Relaxed structures from a DFT study of SiH2(NEt2)2 adsorbed on Si(110), with one H on each top Si atom

They can include metastable forms and reference structures, such as a clean host or a free molecule. Learned potentials proposed many of the starting structures, and made any amorphous part.

A slab (C8H54N2Si81), relaxed in r2SCAN+rVV10 with the first 32 atoms held:
145
Lattice="13.3149 0 0 -4.4383 12.5534 0 0 0 34" pbc="T T F"
H 2.933 2.634 5
H 9.59 2.634 5
H -0.713 2.858 5
H 5.944 2.858 5
H -1.506 5.772 5
H 5.152 5.772 5
H 1.506 5.997 5
H 8.163 5.997 5
H 0.713 8.911 5
H 7.371 8.911 5
H -2.933 9.135 5
H 3.725 9.135 5
H -3.725 12.049 5
H 2.933 12.049 5
H -0.713 12.273 5
H 5.944 12.273 5
Si 0 0 6.214
Si 6.657 0 6.214
Si 0 2.354 6.214
Si 6.657 2.354 6.214
Si 2.219 3.138 6.214
Si 8.877 3.138 6.214
Si 2.219 5.492 6.214
Si 8.877 5.492 6.214
Si -2.219 6.277 6.214
Si 4.438 6.277 6.214
Si -2.219 8.63 6.214
Si 4.438 8.63 6.214
Si 0 9.415 6.214
Si 6.657 9.415 6.214
Si 0 11.769 6.214
Si 6.657 11.769 6.214
Si 3.329 0.001 8.129
Si 9.985 0 8.129
Si 3.329 2.355 8.129
Si 9.986 2.352 8.128
Si -1.111 3.139 8.126
Si 5.548 3.139 8.129
Si -1.109 5.491 8.126
Si 5.547 5.492 8.129
Si 1.109 6.278 8.129
Si 7.766 6.276 8.128
Si 1.109 8.631 8.13
Si 7.765 8.629 8.129
Si 3.327 9.415 8.128
Si 9.984 9.415 8.124
Si -3.327 11.768 8.125
Si 3.329 11.768 8.128
Si -0.001 0 10.04
Si 6.661 -0.001 10.049
Si 0.001 2.353 10.042
Si 6.658 2.353 10.048
Si 2.218 3.142 10.048
Si 8.878 3.135 10.049
Si 8.877 5.489 10.045
Si -2.22 6.276 10.043
Si 4.436 6.277 10.048
Si -2.219 8.629 10.037
Si 6.652 9.414 10.047
Si 0.003 11.769 10.047
Si 6.658 11.767 10.049
Si 2.217 5.496 10.05
Si 4.432 8.63 10.05
Si -0.001 9.416 10.051
Si 9.983 9.415 11.949
Si 3.33 0.001 11.963
Si 9.99 2.349 11.969
Si 3.328 2.354 11.967
Si -1.107 3.136 11.962
Si 5.547 3.138 11.967
Si -1.111 5.49 11.961
Si 5.548 5.491 11.967
Si 1.105 6.283 11.971
Si 7.767 6.275 11.963
Si 1.096 8.638 11.984
Si 7.766 8.628 11.962
Si 3.32 9.415 11.972
Si -3.327 11.77 11.955
Si 3.333 11.768 11.971
Si 5.556 12.548 11.976
Si 0.013 0.003 13.874
Si 6.647 0.003 13.877
Si 0.009 2.348 13.872
Si 6.664 2.347 13.877
Si 2.213 3.145 13.878
Si 8.87 3.14 13.876
Si 2.225 5.489 13.878
Si 8.88 5.483 13.874
Si 4.431 6.282 13.877
Si 11.085 6.28 13.869
Si -2.232 8.624 13.862
Si 4.444 8.626 13.877
Si -0.031 9.431 13.898
Si 6.653 9.412 13.877
Si -0.002 11.776 13.883
Si 6.683 11.758 13.887
H -2.995 9.118 15.046
H 2.927 2.642 15.091
H 9.582 2.64 15.093
H -0.715 2.863 15.074
H 5.954 2.852 15.092
H -1.499 5.782 15.074
H 5.142 5.779 15.092
H 1.515 5.992 15.095
H 8.155 5.985 15.08
H 0.678 8.918 15.111
H 7.359 8.884 15.086
H 3.737 9.129 15.095
H -3.675 12.056 15.066
H 2.92 12.054 15.093
H -0.71 12.312 15.085
H 5.965 12.266 15.098
H 8.794 10.107 16.662
H -1.655 10.416 16.672
H 7.886 11.589 16.838
H 9.336 7.662 16.875
H 12.837 1.173 16.993
H 10.201 6.123 17.012
H -1.535 8.078 16.982
H 1.27 1.421 17.07
C 8.439 10.83 17.407
C 9.967 7.056 17.53
C 0.363 1.33 17.672
H 6.633 9.718 17.842
C -2.072 7.808 17.896
Si -2.216 10.614 18.037
N -3.718 11.441 18.047
H 0.193 2.277 18.19
H 9.381 6.801 18.416
C 7.495 10.127 18.375
H -1.401 7.141 18.454
C 0.496 0.183 18.669
N -2.315 9.021 18.66
H -1.33 11.498 18.845
H 8.01 9.308 18.88
H 7.121 10.816 19.134
H 12.912 0.142 19.299
H 1.334 0.387 19.341
C -2.66 8.833 20.064
H 9.901 8.042 20.164
H -3.145 9.748 20.423
H -0.961 7.599 20.625
C -1.458 8.515 20.946
H -0.73 9.327 20.902
H -1.764 8.381 21.986

A slab (C8H54N2Si81), relaxed in r2SCAN+rVV10 with the first 32 atoms held:
145
Lattice="13.3149 0 0 -4.4383 12.5534 0 0 0 34" pbc="T T F"
H 2.933 2.634 5
H 9.59 2.634 5
H -0.713 2.858 5
H 5.944 2.858 5
H -1.506 5.772 5
H 5.152 5.772 5
H 1.506 5.997 5
H 8.163 5.997 5
H 0.713 8.911 5
H 7.371 8.911 5
H -2.933 9.135 5
H 3.725 9.135 5
H -3.725 12.049 5
H 2.933 12.049 5
H -0.713 12.273 5
H 5.944 12.273 5
Si 0 0 6.214
Si 6.657 0 6.214
Si 0 2.354 6.214
Si 6.657 2.354 6.214
Si 2.219 3.138 6.214
Si 8.877 3.138 6.214
Si 2.219 5.492 6.214
Si 8.877 5.492 6.214
Si -2.219 6.277 6.214
Si 4.438 6.277 6.214
Si -2.219 8.63 6.214
Si 4.438 8.63 6.214
Si 0 9.415 6.214
Si 6.657 9.415 6.214
Si 0 11.769 6.214
Si 6.657 11.769 6.214
Si 3.328 0 8.129
Si 9.985 0 8.128
Si 3.329 2.353 8.128
Si 9.987 2.353 8.127
Si -1.11 3.138 8.129
Si 5.546 3.138 8.128
Si -1.11 5.492 8.129
Si 5.548 5.491 8.127
Si 1.109 6.277 8.128
Si 7.766 6.277 8.126
Si 1.11 8.63 8.129
Si 7.767 8.63 8.128
Si -3.329 9.415 8.129
Si 3.328 9.414 8.128
Si -3.329 11.768 8.128
Si 3.329 11.768 8.127
Si 0 0 10.048
Si 6.656 -0.001 10.044
Si 0 2.353 10.048
Si 6.656 2.353 10.047
Si 2.22 3.137 10.047
Si 8.874 3.138 10.044
Si 2.22 5.49 10.046
Si 8.876 5.492 10.044
Si -2.22 6.277 10.048
Si 4.439 6.274 10.047
Si -2.219 8.63 10.048
Si 4.44 8.627 10.045
Si 0 9.414 10.048
Si 6.657 9.416 10.048
Si -0.001 11.768 10.049
Si 6.658 11.769 10.048
Si 3.329 -0.001 11.97
Si 9.984 0.001 11.966
Si 3.33 2.353 11.967
Si 9.982 2.355 11.963
Si 5.552 3.134 11.973
Si 12.201 3.138 11.965
Si -1.109 5.491 11.966
Si 5.546 5.489 11.968
Si 1.111 6.275 11.966
Si 7.764 6.277 11.961
Si 1.111 8.629 11.967
Si 7.767 8.63 11.968
Si -3.329 9.415 11.968
Si 3.331 9.412 11.964
Si -3.329 11.768 11.969
Si 3.328 11.765 11.96
Si 13.304 0.005 13.878
Si 0.002 2.349 13.874
Si 6.666 2.341 13.887
Si 2.208 3.138 13.875
Si 8.869 3.147 13.876
Si 2.223 5.482 13.878
Si 8.882 5.492 13.869
Si 4.429 6.278 13.881
Si 11.089 6.281 13.876
Si -2.21 8.625 13.878
Si 4.445 8.624 13.877
Si -0.005 9.419 13.878
Si 6.65 9.419 13.878
Si 0.01 11.764 13.879
Si 6.66 11.764 13.878
Si 2.218 12.55 13.872
H 2.917 2.628 15.086
H 9.606 2.645 15.077
H 5.943 2.839 15.096
H -0.708 2.854 15.09
H -1.52 5.775 15.093
H 5.149 5.76 15.086
H 1.5 5.99 15.084
H 8.165 6.015 15.072
H 0.709 8.914 15.092
H 7.361 8.916 15.094
H -2.923 9.127 15.093
H 3.73 9.144 15.082
H 2.938 12.024 15.071
H -3.737 12.057 15.093
H -0.697 12.27 15.096
H 5.946 12.267 15.092
H 8.034 3.776 16.741
H 8.097 1.502 16.776
H 6.648 4.846 16.791
H 4.25 3.092 16.937
H 3.167 5.082 16.944
H 2.843 7.501 16.938
H 4.575 7.181 17.136
H 6.626 0.703 17.342
C 7.354 4.301 17.427
H 8.714 5.977 17.623
C 3.595 7.08 17.609
C 7.589 1.11 17.66
C 3.281 5.616 17.891
H 8.195 0.289 18.052
N 6.614 3.335 18.229
Si 4.902 3.374 18.247
C 8.142 5.301 18.264
H 2.306 5.551 18.395
H 3.594 7.682 18.519
N 4.32 4.935 18.649
C 7.384 2.197 18.71
H 8.846 4.794 18.927
H 7.465 5.896 18.878
H 8.357 2.55 19.074
H 4.546 2.298 19.22
H 6.867 1.771 19.575
H 5.055 6.519 19.826
C 4.658 5.504 19.949
H 5.479 4.911 20.363
H 2.688 6.175 20.591
C 3.497 5.528 20.937
H 3.091 4.525 21.078
H 3.829 5.906 21.906

A slab (C8H54N2Si81), relaxed in r2SCAN+rVV10 with the first 32 atoms held:
145
Lattice="13.3149 0 0 -4.4383 12.5534 0 0 0 34" pbc="T T F"
H 2.933 2.634 5
H 9.59 2.634 5
H -0.713 2.858 5
H 5.944 2.858 5
H -1.506 5.772 5
H 5.152 5.772 5
H 1.506 5.997 5
H 8.163 5.997 5
H 0.713 8.911 5
H 7.371 8.911 5
H -2.933 9.135 5
H 3.725 9.135 5
H -3.725 12.049 5
H 2.933 12.049 5
H -0.713 12.273 5
H 5.944 12.273 5
Si 0 0 6.214
Si 6.657 0 6.214
Si 0 2.354 6.214
Si 6.657 2.354 6.214
Si 2.219 3.138 6.214
Si 8.877 3.138 6.214
Si 2.219 5.492 6.214
Si 8.877 5.492 6.214
Si -2.219 6.277 6.214
Si 4.438 6.277 6.214
Si -2.219 8.63 6.214
Si 4.438 8.63 6.214
Si 0 9.415 6.214
Si 6.657 9.415 6.214
Si 0 11.769 6.214
Si 6.657 11.769 6.214
Si 3.329 0 8.128
Si 9.985 0.001 8.127
Si 3.329 2.354 8.129
Si 9.987 2.354 8.128
Si -1.109 3.14 8.129
Si 5.548 3.138 8.129
Si -1.109 5.492 8.129
Si 5.548 5.491 8.128
Si 1.109 6.277 8.129
Si 7.767 6.277 8.128
Si 1.109 8.63 8.129
Si 7.768 8.63 8.128
Si -3.329 9.415 8.127
Si 3.328 9.415 8.127
Si -3.327 11.768 8.126
Si 3.329 11.768 8.127
Si -0.002 0.002 10.04
Si 6.659 0 10.046
Si 0.001 2.355 10.048
Si 6.659 2.353 10.049
Si 2.22 3.138 10.049
Si 8.877 3.139 10.046
Si 2.218 5.492 10.048
Si 8.877 5.493 10.047
Si -2.219 6.277 10.049
Si 4.438 6.275 10.048
Si -2.22 8.63 10.046
Si 4.44 8.628 10.042
Si -0.001 9.415 10.047
Si 6.657 9.416 10.045
Si 0.001 11.769 10.047
Si 6.658 11.769 10.043
Si 3.324 0.001 11.964
Si 3.33 2.354 11.969
Si 9.989 2.351 11.963
Si -1.108 3.137 11.971
Si 5.551 3.135 11.972
Si -1.111 5.492 11.972
Si 5.549 5.489 11.967
Si 1.109 6.277 11.969
Si 7.765 6.281 11.965
Si 1.112 8.63 11.965
Si 7.763 8.636 11.969
Si 3.331 9.414 11.959
Si 9.982 9.419 11.963
Si -3.334 11.772 11.958
Si 3.335 11.767 11.962
Si 5.555 12.551 11.967
Si 0 0.002 13.876
Si 0.008 2.345 13.882
Si 6.673 2.343 13.883
Si 2.212 3.143 13.879
Si 8.876 3.143 13.872
Si 2.228 5.487 13.878
Si 8.877 5.486 13.873
Si 4.433 6.281 13.876
Si 11.082 6.285 13.88
Si -2.212 8.63 13.87
Si 4.443 8.624 13.87
Si -0.006 9.42 13.874
Si 6.646 9.428 13.882
Si 0.004 11.764 13.873
Si 6.665 11.773 13.889
Si 2.211 12.552 13.868
H 2.927 2.641 15.093
H 9.601 2.649 15.082
H -0.705 2.847 15.096
H 5.961 2.843 15.099
H -1.523 5.786 15.098
H 5.146 5.783 15.093
H 1.517 5.993 15.093
H 8.155 5.981 15.084
H 0.703 8.918 15.092
H 7.367 8.914 15.088
H -2.921 9.144 15.082
H 3.704 9.122 15.069
H -3.693 12.044 15.064
H 2.917 12.028 15.078
H -0.701 12.267 15.091
H 5.934 12.295 15.083
H 4.191 10.986 16.743
H 8.49 0.726 16.79
H 5.634 9.995 16.766
H 9.501 7.455 16.928
H 9.084 9.86 16.885
H 7.933 11.815 16.875
H 7.766 7.715 17.171
H 9.902 1.601 17.384
C 4.908 10.497 17.416
C 8.754 7.866 17.612
H 3.656 8.741 17.628
C 8.964 1.131 17.687
C 9.021 9.346 17.848
H 8.307 1.905 18.093
N 5.61 11.498 18.209
Si 7.322 11.531 18.206
C 4.199 9.447 18.262
H -3.306 9.461 18.319
H 8.805 7.287 18.537
N 7.982 10.008 18.625
C 9.229 0.036 18.716
H 4.924 8.892 18.859
H 3.479 9.907 18.941
H 3.84 12.182 19.08
H 12.086 0.086 19.152
H 9.73 0.471 19.585
H 7.348 8.425 19.862
C 7.708 9.459 19.948
H 6.877 10.028 20.375
H 9.723 8.884 20.539
C 8.901 9.506 20.897
H 9.27 10.528 20.999
H 8.617 9.14 21.885

A slab (C8H54N2Si81), relaxed in r2SCAN+rVV10 with the first 32 atoms held:
145
Lattice="13.3149 0 0 -4.4383 12.5534 0 0 0 34" pbc="T T F"
H 2.933 2.634 5
H 9.59 2.634 5
H -0.713 2.858 5
H 5.944 2.858 5
H -1.506 5.772 5
H 5.152 5.772 5
H 1.506 5.997 5
H 8.163 5.997 5
H 0.713 8.911 5
H 7.371 8.911 5
H -2.933 9.135 5
H 3.725 9.135 5
H -3.725 12.049 5
H 2.933 12.049 5
H -0.713 12.273 5
H 5.944 12.273 5
Si 0 0 6.214
Si 6.657 0 6.214
Si 0 2.354 6.214
Si 6.657 2.354 6.214
Si 2.219 3.138 6.214
Si 8.877 3.138 6.214
Si 2.219 5.492 6.214
Si 8.877 5.492 6.214
Si -2.219 6.277 6.214
Si 4.438 6.277 6.214
Si -2.219 8.63 6.214
Si 4.438 8.63 6.214
Si 0 9.415 6.214
Si 6.657 9.415 6.214
Si 0 11.769 6.214
Si 6.657 11.769 6.214
Si 3.328 0.001 8.128
Si 9.987 0 8.129
Si 3.329 2.354 8.127
Si 9.988 2.353 8.126
Si -1.109 3.139 8.129
Si 5.547 3.139 8.128
Si -1.108 5.492 8.128
Si 5.548 5.492 8.128
Si 1.11 6.277 8.129
Si 7.767 6.278 8.127
Si 1.11 8.63 8.129
Si 7.767 8.631 8.129
Si -3.329 9.416 8.129
Si 3.329 9.415 8.129
Si -3.328 11.769 8.129
Si 3.33 11.768 8.126
Si 0.002 0 10.049
Si 6.657 0.001 10.042
Si 0.002 2.354 10.048
Si 6.658 2.354 10.047
Si 2.221 3.139 10.046
Si 8.876 3.139 10.04
Si 2.221 5.492 10.049
Si 8.878 5.492 10.045
Si -2.219 6.278 10.046
Si 4.44 6.276 10.048
Si -2.219 8.631 10.049
Si 4.439 8.629 10.049
Si 0 9.416 10.047
Si 6.659 9.414 10.049
Si 0.001 11.769 10.047
Si 6.66 11.768 10.049
Si 3.334 -0.001 11.97
Si 9.986 0.002 11.966
Si 3.332 2.353 11.964
Si 9.984 2.356 11.957
Si 5.553 3.135 11.971
Si 12.203 3.14 11.966
Si -1.11 5.493 11.966
Si 5.552 5.49 11.967
Si 1.109 6.279 11.967
Si 7.771 6.274 11.968
Si 1.11 8.633 11.968
Si 7.768 8.629 11.97
Si -3.328 9.416 11.97
Si 3.329 9.416 11.968
Si -3.325 11.77 11.97
Si 3.328 11.771 11.959
Si 6.66 0.002 13.875
Si 13.308 0.008 13.879
Si 6.669 2.347 13.887
Si 0.006 2.352 13.877
Si 2.211 3.145 13.868
Si 8.876 3.14 13.873
Si 2.227 5.488 13.875
Si 8.889 5.485 13.88
Si -2.222 6.284 13.879
Si 4.432 6.28 13.874
Si -2.211 8.627 13.88
Si 4.445 8.625 13.879
Si -0.005 9.42 13.881
Si 6.65 9.421 13.88
Si 0.014 11.764 13.883
Si 6.664 11.765 13.878
H 2.929 2.641 15.077
H 9.616 2.614 15.06
H -0.704 2.858 15.092
H 5.951 2.857 15.098
H -1.5 5.781 15.088
H 5.145 5.771 15.085
H 1.517 5.989 15.092
H 8.167 5.997 15.085
H 0.708 8.91 15.092
H 7.362 8.917 15.095
H -2.924 9.129 15.095
H 3.732 9.127 15.095
H 2.962 12.03 15.062
H -3.733 12.06 15.095
H -0.705 12.274 15.091
H 5.952 12.268 15.093
H 7.828 3.908 16.649
H 5.758 0.793 16.666
H 10.246 4.5 16.802
H 3.565 1.317 16.983
H 1.414 10.882 16.951
H 6.698 5.838 17.089
H 8.772 2.667 17.448
H 4.097 2.946 17.397
H 7.191 0.29 17.541
C 6.101 0.364 17.622
C 8.398 3.689 17.567
C 9.582 4.642 17.659
H 5.296 4.937 17.669
H 9.265 5.687 17.657
C 3.617 2.048 17.793
H -0.011 11.529 17.759
C 1.081 11.519 17.775
C 6.098 5.613 17.973
H 2.592 2.298 18.075
H 5.649 6.549 18.312
H 10.153 4.458 18.571
N 5.799 1.256 18.73
N 7.533 3.708 18.738
H 1.405 11.067 18.714
C 4.386 1.501 18.99
C 6.943 4.994 19.081
H 3.901 0.58 19.338
H 8.233 1.355 19.428
Si 7.028 2.224 19.444
H 7.729 5.703 19.371
H 4.32 2.208 19.821
H 6.326 4.847 19.972
H 6.524 2.59 20.791

The free adsorbate (C8H22N2Si), relaxed in r2SCAN+rVV10:
33
C8H22N2Si
Si 1.123 0.552 -0.523
H 1.604 0.327 -1.915
H 2.048 1.452 0.223
C -0.579 3.846 -0.802
C -0.57 2.676 0.177
N -0.371 1.383 -0.457
C -1.544 0.804 -1.099
C -2.467 0.075 -0.128
H 0.384 3.921 -1.311
H -1.352 3.724 -1.563
H -0.769 4.787 -0.282
H 0.227 2.828 0.909
H -1.51 2.664 0.744
H -2.101 1.586 -1.628
H -1.21 0.102 -1.872
H -2.808 0.742 0.666
H -1.941 -0.762 0.333
H -3.349 -0.311 -0.643
C 0.086 -3.032 -0.993
C 1.337 -2.247 -0.611
N 1.05 -1.03 0.132
C 0.712 -1.205 1.538
C 1.925 -1.45 2.43
H -0.556 -2.434 -1.643
H -0.496 -3.314 -0.114
H 0.351 -3.95 -1.522
H 2.012 -2.889 -0.031
H 1.882 -1.976 -1.518
H 0.183 -0.308 1.878
H -0.003 -2.03 1.651
H 2.466 -2.347 2.128
H 2.615 -0.606 2.374
H 1.621 -1.579 3.471
